Relaxed structures from a DFT study of CF3COOH adsorbed on diamond(100)-(2×1), with one H on each dimer atom

They can include metastable forms and reference structures, such as a clean host or a free molecule. Learned potentials proposed many of the starting structures, and made any amorphous part.

A slab (C130F3H33O2), relaxed in r2SCAN+rVV10 with the first 64 atoms held:
168
Lattice="10.0616 0 0 0 10.0616 0 0 0 29" pbc="T T F"
H 0 0.053 5.001
H 2.515 0.054 5
H 5.031 0.055 5
H 7.546 0.054 5
H 0 2.539 5.028
H 2.516 2.54 5.028
H 5.031 2.541 5.029
H 7.546 2.54 5.028
H 0 5.085 5
H 2.516 5.085 5
H 5.031 5.085 5.001
H 7.546 5.085 5
H 0 7.57 5.028
H 2.517 7.57 5.029
H 5.031 7.57 5.028
H 7.545 7.57 5.029
C 0 0.473 6.012
C 2.515 0.473 6.011
C 5.031 0.474 6.012
C 7.546 0.473 6.011
C 0 2.096 6.029
C 2.515 2.097 6.029
C 5.031 2.097 6.03
C 7.546 2.097 6.029
C 0 5.504 6.012
C 2.515 5.504 6.012
C 5.031 5.504 6.012
C 7.546 5.504 6.012
C 0 7.127 6.03
C 2.516 7.127 6.03
C 5.031 7.127 6.029
C 7.546 7.127 6.03
C 1.258 0.11 6.818
C 3.773 0.11 6.818
C 6.288 0.11 6.818
C 8.804 0.11 6.818
C 1.258 2.446 6.843
C 3.773 2.446 6.844
C 6.289 2.446 6.844
C 8.804 2.446 6.843
C 1.258 5.141 6.818
C 3.773 5.141 6.819
C 6.288 5.141 6.819
C 8.804 5.141 6.818
C 1.258 7.477 6.843
C 3.774 7.477 6.843
C 6.288 7.477 6.843
C 8.804 7.477 6.843
C 1.258 3.808 7.638
C 3.773 3.808 7.638
C 6.289 3.808 7.638
C 8.804 3.808 7.638
C 1.258 8.839 7.638
C 3.773 8.839 7.638
C 6.288 8.839 7.638
C 8.804 8.839 7.638
C 1.258 1.258 7.823
C 3.773 1.258 7.823
C 6.288 1.258 7.823
C 8.804 1.258 7.823
C 1.258 6.289 7.823
C 3.773 6.289 7.824
C 6.288 6.289 7.824
C 8.804 6.289 7.823
C 0 3.809 8.563
C 2.515 3.809 8.563
C 5.031 3.809 8.563
C 7.546 3.809 8.563
C 0 8.839 8.563
C 2.515 8.839 8.563
C 5.031 8.839 8.563
C 7.546 8.839 8.563
C 0 1.261 8.675
C 2.515 1.261 8.675
C 5.031 1.261 8.675
C 7.546 1.261 8.675
C 0 6.292 8.675
C 2.515 6.292 8.675
C 5.031 6.292 8.676
C 7.546 6.292 8.675
C 0 2.556 9.456
C 2.515 2.556 9.456
C 5.031 2.556 9.456
C 7.546 2.556 9.456
C 0 7.587 9.457
C 2.515 7.587 9.457
C 5.031 7.587 9.457
C 7.546 7.587 9.457
C 0 0.008 9.568
C 2.515 0.008 9.568
C 5.031 0.008 9.568
C 7.546 0.008 9.568
C 0 5.039 9.569
C 2.515 5.039 9.569
C 5.031 5.039 9.569
C 7.546 5.039 9.569
C 1.257 2.558 10.307
C 3.773 2.558 10.307
C 6.289 2.559 10.307
C 8.804 2.558 10.308
C 1.258 7.589 10.309
C 3.773 7.589 10.309
C 6.288 7.589 10.309
C 8.804 7.589 10.309
C 1.258 0.008 10.493
C 3.773 0.008 10.493
C 6.289 0.008 10.493
C 8.804 0.008 10.494
C 1.258 5.04 10.494
C 3.773 5.04 10.495
C 6.288 5.04 10.495
C 8.804 5.04 10.495
C 1.257 1.371 11.287
C 3.773 1.37 11.286
C 6.29 1.371 11.286
C 8.804 1.371 11.288
C 1.257 3.707 11.312
C 3.774 3.706 11.313
C 6.289 3.706 11.314
C 8.803 3.707 11.313
C 1.258 6.402 11.29
C 3.773 6.403 11.29
C 6.288 6.402 11.29
C 8.804 6.402 11.29
C 1.258 8.738 11.314
C 3.773 8.738 11.314
C 6.288 8.738 11.314
C 8.804 8.738 11.313
C 0 1.72 12.101
C 2.514 1.719 12.1
C 5.032 1.72 12.096
C 7.546 1.72 12.102
C 0 3.344 12.119
C 2.515 3.344 12.118
C 5.031 3.342 12.121
C 7.546 3.343 12.121
C 0 6.753 12.103
C 2.515 6.753 12.104
C 5.031 6.753 12.104
C 7.546 6.753 12.104
C 0 8.376 12.12
C 2.515 8.376 12.122
C 5.031 8.376 12.122
C 7.546 8.376 12.121
H -0.001 1.276 13.103
H 2.51 1.257 13.092
H 5.039 1.261 13.089
H 7.547 1.276 13.102
H 2.516 3.776 13.125
H 5.032 3.758 13.134
H 7.545 3.76 13.133
H 10.06 3.765 13.13
H 0 6.313 13.106
H 2.516 6.314 13.107
H 5.031 6.313 13.107
H 7.546 6.312 13.106
H 0.001 8.794 13.132
H 2.518 8.794 13.133
H 5.028 8.793 13.134
H 7.545 8.795 13.132
H 2.728 2.377 15.147
O 3.583 0.195 15.248
F 6.283 2.343 15.349
F 6.286 0.178 15.397
C 4.168 1.22 15.445
O 3.662 2.451 15.403
C 5.662 1.267 15.84
F 5.761 1.299 17.178

A slab (C130F3H33O2), relaxed in r2SCAN+rVV10 with the first 64 atoms held:
168
Lattice="10.0616 0 0 0 10.0616 0 0 0 29" pbc="T T F"
H 0 0.053 5.001
H 2.515 0.054 5
H 5.031 0.055 5
H 7.546 0.054 5
H 0 2.539 5.028
H 2.516 2.54 5.028
H 5.031 2.541 5.029
H 7.546 2.54 5.028
H 0 5.085 5
H 2.516 5.085 5
H 5.031 5.085 5.001
H 7.546 5.085 5
H 0 7.57 5.028
H 2.517 7.57 5.029
H 5.031 7.57 5.028
H 7.545 7.57 5.029
C 0 0.473 6.012
C 2.515 0.473 6.011
C 5.031 0.474 6.012
C 7.546 0.473 6.011
C 0 2.096 6.029
C 2.515 2.097 6.029
C 5.031 2.097 6.03
C 7.546 2.097 6.029
C 0 5.504 6.012
C 2.515 5.504 6.012
C 5.031 5.504 6.012
C 7.546 5.504 6.012
C 0 7.127 6.03
C 2.516 7.127 6.03
C 5.031 7.127 6.029
C 7.546 7.127 6.03
C 1.258 0.11 6.818
C 3.773 0.11 6.818
C 6.288 0.11 6.818
C 8.804 0.11 6.818
C 1.258 2.446 6.843
C 3.773 2.446 6.844
C 6.289 2.446 6.844
C 8.804 2.446 6.843
C 1.258 5.141 6.818
C 3.773 5.141 6.819
C 6.288 5.141 6.819
C 8.804 5.141 6.818
C 1.258 7.477 6.843
C 3.774 7.477 6.843
C 6.288 7.477 6.843
C 8.804 7.477 6.843
C 1.258 3.808 7.638
C 3.773 3.808 7.638
C 6.289 3.808 7.638
C 8.804 3.808 7.638
C 1.258 8.839 7.638
C 3.773 8.839 7.638
C 6.288 8.839 7.638
C 8.804 8.839 7.638
C 1.258 1.258 7.823
C 3.773 1.258 7.823
C 6.288 1.258 7.823
C 8.804 1.258 7.823
C 1.258 6.289 7.823
C 3.773 6.289 7.824
C 6.288 6.289 7.824
C 8.804 6.289 7.823
C 0 3.809 8.563
C 2.515 3.809 8.563
C 5.031 3.809 8.563
C 7.546 3.809 8.563
C 0 8.839 8.563
C 2.515 8.839 8.563
C 5.031 8.839 8.564
C 7.546 8.839 8.563
C 0 1.26 8.675
C 2.515 1.26 8.675
C 5.031 1.26 8.675
C 7.546 1.26 8.675
C 0 6.292 8.675
C 2.515 6.292 8.675
C 5.031 6.292 8.675
C 7.546 6.292 8.675
C 0 2.555 9.456
C 2.515 2.555 9.456
C 5.031 2.555 9.456
C 7.546 2.555 9.456
C 0 7.587 9.457
C 2.515 7.587 9.457
C 5.031 7.587 9.457
C 7.546 7.587 9.457
C 0 0.008 9.569
C 2.515 0.008 9.569
C 5.031 0.008 9.569
C 7.546 0.008 9.569
C 0 5.04 9.568
C 2.515 5.039 9.569
C 5.031 5.04 9.568
C 7.546 5.04 9.568
C 1.258 2.558 10.308
C 3.773 2.558 10.307
C 6.288 2.558 10.307
C 8.805 2.558 10.307
C 1.258 7.589 10.309
C 3.773 7.589 10.309
C 6.289 7.589 10.309
C 8.804 7.589 10.309
C 1.258 0.009 10.495
C 3.773 0.008 10.495
C 6.289 0.008 10.495
C 8.804 0.009 10.495
C 1.258 5.04 10.494
C 3.773 5.04 10.494
C 6.288 5.041 10.493
C 8.804 5.04 10.493
C 1.257 1.371 11.289
C 3.772 1.371 11.289
C 6.289 1.372 11.289
C 8.804 1.371 11.289
C 1.257 3.707 11.312
C 3.772 3.707 11.311
C 6.289 3.708 11.31
C 8.805 3.707 11.309
C 1.258 6.402 11.29
C 3.773 6.402 11.29
C 6.289 6.402 11.29
C 8.804 6.402 11.29
C 1.258 8.737 11.314
C 3.773 8.737 11.314
C 6.289 8.737 11.314
C 8.804 8.737 11.314
C 0 1.722 12.104
C 2.515 1.722 12.102
C 5.03 1.722 12.101
C 7.547 1.723 12.104
C 0 3.345 12.119
C 2.515 3.345 12.119
C 5.03 3.346 12.117
C 7.547 3.345 12.113
C 0 6.751 12.104
C 2.515 6.752 12.103
C 5.031 6.751 12.105
C 7.546 6.751 12.105
C 0 8.374 12.12
C 2.515 8.374 12.12
C 5.031 8.374 12.121
C 7.546 8.374 12.121
H 2.514 1.278 13.104
H 5.032 1.268 13.1
H 7.547 1.285 13.107
H 10.061 1.283 13.106
H 0 3.767 13.129
H 2.514 3.768 13.129
H 5.026 3.789 13.118
H 7.554 3.783 13.115
H 2.516 6.312 13.106
H 5.035 6.311 13.107
H 7.543 6.313 13.108
H 10.06 6.311 13.106
H -0.001 8.793 13.132
H 2.515 8.793 13.132
H 5.032 8.791 13.133
H 7.546 8.793 13.133
H 5.234 2.672 15.143
F 8.79 2.644 15.343
O 6.128 4.836 15.292
O 6.163 2.577 15.408
C 6.692 3.797 15.472
F 8.826 4.806 15.467
C 8.184 3.713 15.87
F 8.278 3.631 17.206

A slab (C130F3H33O2), relaxed in r2SCAN+rVV10 with the first 64 atoms held:
168
Lattice="10.0616 0 0 0 10.0616 0 0 0 29" pbc="T T F"
H 0 0.053 5.001
H 2.515 0.054 5
H 5.031 0.055 5
H 7.546 0.054 5
H 0 2.539 5.028
H 2.516 2.54 5.028
H 5.031 2.541 5.029
H 7.546 2.54 5.028
H 0 5.085 5
H 2.516 5.085 5
H 5.031 5.085 5.001
H 7.546 5.085 5
H 0 7.57 5.028
H 2.517 7.57 5.029
H 5.031 7.57 5.028
H 7.545 7.57 5.029
C 0 0.473 6.012
C 2.515 0.473 6.011
C 5.031 0.474 6.012
C 7.546 0.473 6.011
C 0 2.096 6.029
C 2.515 2.097 6.029
C 5.031 2.097 6.03
C 7.546 2.097 6.029
C 0 5.504 6.012
C 2.515 5.504 6.012
C 5.031 5.504 6.012
C 7.546 5.504 6.012
C 0 7.127 6.03
C 2.516 7.127 6.03
C 5.031 7.127 6.029
C 7.546 7.127 6.03
C 1.258 0.11 6.818
C 3.773 0.11 6.818
C 6.288 0.11 6.818
C 8.804 0.11 6.818
C 1.258 2.446 6.843
C 3.773 2.446 6.844
C 6.289 2.446 6.844
C 8.804 2.446 6.843
C 1.258 5.141 6.818
C 3.773 5.141 6.819
C 6.288 5.141 6.819
C 8.804 5.141 6.818
C 1.258 7.477 6.843
C 3.774 7.477 6.843
C 6.288 7.477 6.843
C 8.804 7.477 6.843
C 1.258 3.808 7.638
C 3.773 3.808 7.638
C 6.289 3.808 7.638
C 8.804 3.808 7.638
C 1.258 8.839 7.638
C 3.773 8.839 7.638
C 6.288 8.839 7.638
C 8.804 8.839 7.638
C 1.258 1.258 7.823
C 3.773 1.258 7.823
C 6.288 1.258 7.823
C 8.804 1.258 7.823
C 1.258 6.289 7.823
C 3.773 6.289 7.824
C 6.288 6.289 7.824
C 8.804 6.289 7.823
C 0 3.809 8.563
C 2.515 3.809 8.563
C 5.031 3.809 8.563
C 7.546 3.809 8.563
C 0 8.839 8.563
C 2.515 8.839 8.563
C 5.031 8.839 8.563
C 7.546 8.839 8.563
C 0 1.261 8.674
C 2.515 1.261 8.675
C 5.031 1.261 8.675
C 7.546 1.261 8.675
C 0 6.292 8.675
C 2.515 6.292 8.675
C 5.031 6.292 8.676
C 7.546 6.292 8.675
C 0 2.556 9.456
C 2.516 2.556 9.456
C 5.031 2.556 9.456
C 7.546 2.556 9.456
C 0 7.587 9.457
C 2.515 7.587 9.457
C 5.031 7.587 9.457
C 7.546 7.587 9.457
C 0 0.008 9.568
C 2.515 0.008 9.568
C 5.031 0.008 9.568
C 7.546 0.008 9.568
C 0 5.039 9.569
C 2.515 5.039 9.569
C 5.031 5.039 9.569
C 7.546 5.039 9.569
C 1.257 2.558 10.307
C 3.774 2.559 10.307
C 6.289 2.558 10.308
C 8.804 2.558 10.307
C 1.258 7.589 10.309
C 3.773 7.589 10.309
C 6.288 7.589 10.309
C 8.804 7.589 10.309
C 1.258 0.008 10.493
C 3.773 0.008 10.493
C 6.289 0.008 10.494
C 8.804 0.008 10.493
C 1.258 5.04 10.495
C 3.773 5.04 10.495
C 6.288 5.04 10.495
C 8.804 5.04 10.494
C 1.258 1.37 11.286
C 3.774 1.371 11.286
C 6.288 1.371 11.288
C 8.803 1.371 11.287
C 1.259 3.706 11.313
C 3.773 3.706 11.313
C 6.288 3.707 11.313
C 8.803 3.707 11.312
C 1.258 6.403 11.29
C 3.773 6.402 11.29
C 6.288 6.402 11.29
C 8.804 6.402 11.29
C 1.258 8.737 11.314
C 3.773 8.738 11.314
C 6.288 8.738 11.314
C 8.804 8.738 11.314
C -0.001 1.719 12.1
C 2.516 1.721 12.096
C 5.031 1.721 12.102
C 7.546 1.721 12.101
C -0.001 3.344 12.118
C 2.516 3.343 12.121
C 5.031 3.343 12.12
C 7.546 3.344 12.119
C 0 6.753 12.104
C 2.515 6.753 12.104
C 5.031 6.753 12.104
C 7.546 6.753 12.103
C 0 8.377 12.122
C 2.515 8.376 12.122
C 5.031 8.376 12.121
C 7.546 8.376 12.12
H 2.523 1.261 13.089
H 5.031 1.278 13.103
H 7.545 1.276 13.103
H 10.057 1.256 13.092
H 0.001 3.777 13.125
H 2.516 3.76 13.133
H 5.03 3.761 13.132
H 7.545 3.765 13.13
H 0.001 6.314 13.107
H 2.515 6.314 13.107
H 5.03 6.313 13.106
H 7.546 6.313 13.106
H 0.004 8.795 13.133
H 2.512 8.794 13.134
H 5.029 8.795 13.132
H 7.547 8.794 13.132
H 0.206 2.386 15.138
O 1.095 0.22 15.277
F 3.761 2.407 15.332
F 3.795 0.245 15.445
O 1.135 2.479 15.4
C 1.663 1.257 15.459
C 3.155 1.337 15.855
F 3.252 1.411 17.191

A slab (C130F3H33O2), relaxed in r2SCAN+rVV10 with the first 64 atoms held:
168
Lattice="10.0616 0 0 0 10.0616 0 0 0 29" pbc="T T F"
H 0 0.053 5.001
H 2.515 0.054 5
H 5.031 0.055 5
H 7.546 0.054 5
H 0 2.539 5.028
H 2.516 2.54 5.028
H 5.031 2.541 5.029
H 7.546 2.54 5.028
H 0 5.085 5
H 2.516 5.085 5
H 5.031 5.085 5.001
H 7.546 5.085 5
H 0 7.57 5.028
H 2.517 7.57 5.029
H 5.031 7.57 5.028
H 7.545 7.57 5.029
C 0 0.473 6.012
C 2.515 0.473 6.011
C 5.031 0.474 6.012
C 7.546 0.473 6.011
C 0 2.096 6.029
C 2.515 2.097 6.029
C 5.031 2.097 6.03
C 7.546 2.097 6.029
C 0 5.504 6.012
C 2.515 5.504 6.012
C 5.031 5.504 6.012
C 7.546 5.504 6.012
C 0 7.127 6.03
C 2.516 7.127 6.03
C 5.031 7.127 6.029
C 7.546 7.127 6.03
C 1.258 0.11 6.818
C 3.773 0.11 6.818
C 6.288 0.11 6.818
C 8.804 0.11 6.818
C 1.258 2.446 6.843
C 3.773 2.446 6.844
C 6.289 2.446 6.844
C 8.804 2.446 6.843
C 1.258 5.141 6.818
C 3.773 5.141 6.819
C 6.288 5.141 6.819
C 8.804 5.141 6.818
C 1.258 7.477 6.843
C 3.774 7.477 6.843
C 6.288 7.477 6.843
C 8.804 7.477 6.843
C 1.258 3.808 7.638
C 3.773 3.808 7.638
C 6.289 3.808 7.638
C 8.804 3.808 7.638
C 1.258 8.839 7.638
C 3.773 8.839 7.638
C 6.288 8.839 7.638
C 8.804 8.839 7.638
C 1.258 1.258 7.823
C 3.773 1.258 7.823
C 6.288 1.258 7.823
C 8.804 1.258 7.823
C 1.258 6.289 7.823
C 3.773 6.289 7.824
C 6.288 6.289 7.824
C 8.804 6.289 7.823
C 0 3.808 8.563
C 2.515 3.808 8.563
C 5.031 3.808 8.563
C 7.546 3.808 8.563
C 0 8.84 8.563
C 2.515 8.84 8.563
C 5.031 8.84 8.563
C 7.546 8.84 8.563
C 0 1.261 8.675
C 2.515 1.261 8.675
C 5.031 1.261 8.675
C 7.546 1.261 8.675
C 0 6.292 8.675
C 2.515 6.292 8.675
C 5.031 6.291 8.675
C 7.546 6.292 8.675
C 0 2.556 9.457
C 2.515 2.556 9.457
C 5.031 2.556 9.457
C 7.546 2.556 9.457
C 0 7.587 9.456
C 2.515 7.587 9.456
C 5.031 7.587 9.456
C 7.546 7.587 9.456
C 0 0.008 9.569
C 2.515 0.008 9.569
C 5.031 0.009 9.569
C 7.546 0.009 9.569
C 0 5.039 9.568
C 2.515 5.039 9.568
C 5.031 5.039 9.568
C 7.546 5.039 9.568
C 1.258 2.558 10.309
C 3.773 2.558 10.309
C 6.288 2.558 10.309
C 8.804 2.558 10.308
C 1.257 7.59 10.307
C 3.773 7.589 10.307
C 6.289 7.589 10.307
C 8.804 7.589 10.308
C 1.258 0.009 10.495
C 3.773 0.009 10.495
C 6.288 0.01 10.494
C 8.804 0.009 10.495
C 1.258 5.039 10.493
C 3.773 5.038 10.493
C 6.289 5.039 10.493
C 8.804 5.039 10.494
C 1.258 1.372 11.29
C 3.773 1.372 11.29
C 6.288 1.372 11.29
C 8.804 1.371 11.29
C 1.258 3.707 11.314
C 3.773 3.706 11.314
C 6.288 3.707 11.314
C 8.804 3.707 11.313
C 1.256 6.401 11.286
C 3.773 6.401 11.286
C 6.289 6.401 11.287
C 8.804 6.401 11.288
C 1.257 8.737 11.313
C 3.772 8.737 11.313
C 6.289 8.738 11.312
C 8.805 8.738 11.313
C 0 1.722 12.103
C 2.515 1.722 12.104
C 5.031 1.723 12.104
C 7.546 1.722 12.103
C 0 3.345 12.12
C 2.516 3.345 12.122
C 5.031 3.345 12.122
C 7.546 3.345 12.12
C 5.032 6.75 12.1
C 0 6.751 12.102
C 2.514 6.751 12.096
C 7.546 6.751 12.101
C 0 8.374 12.12
C 2.515 8.373 12.121
C 5.031 8.375 12.118
C 7.546 8.375 12.119
H 0.001 1.282 13.106
H 2.515 1.282 13.107
H 5.03 1.284 13.107
H 7.546 1.282 13.106
H 0.001 3.764 13.132
H 2.519 3.762 13.134
H 5.027 3.764 13.133
H 7.546 3.763 13.132
H -0.001 6.308 13.102
H 2.508 6.292 13.089
H 5.036 6.287 13.092
H 7.547 6.307 13.103
H 0.001 8.792 13.132
H 2.514 8.79 13.133
H 5.03 8.807 13.126
H 7.548 8.796 13.13
H 4.817 7.391 15.142
O 3.945 5.216 15.267
F 1.262 7.385 15.341
F 1.243 5.221 15.421
O 3.886 7.474 15.404
C 3.369 6.248 15.454
C 1.875 6.312 15.848
F 1.776 6.365 17.185
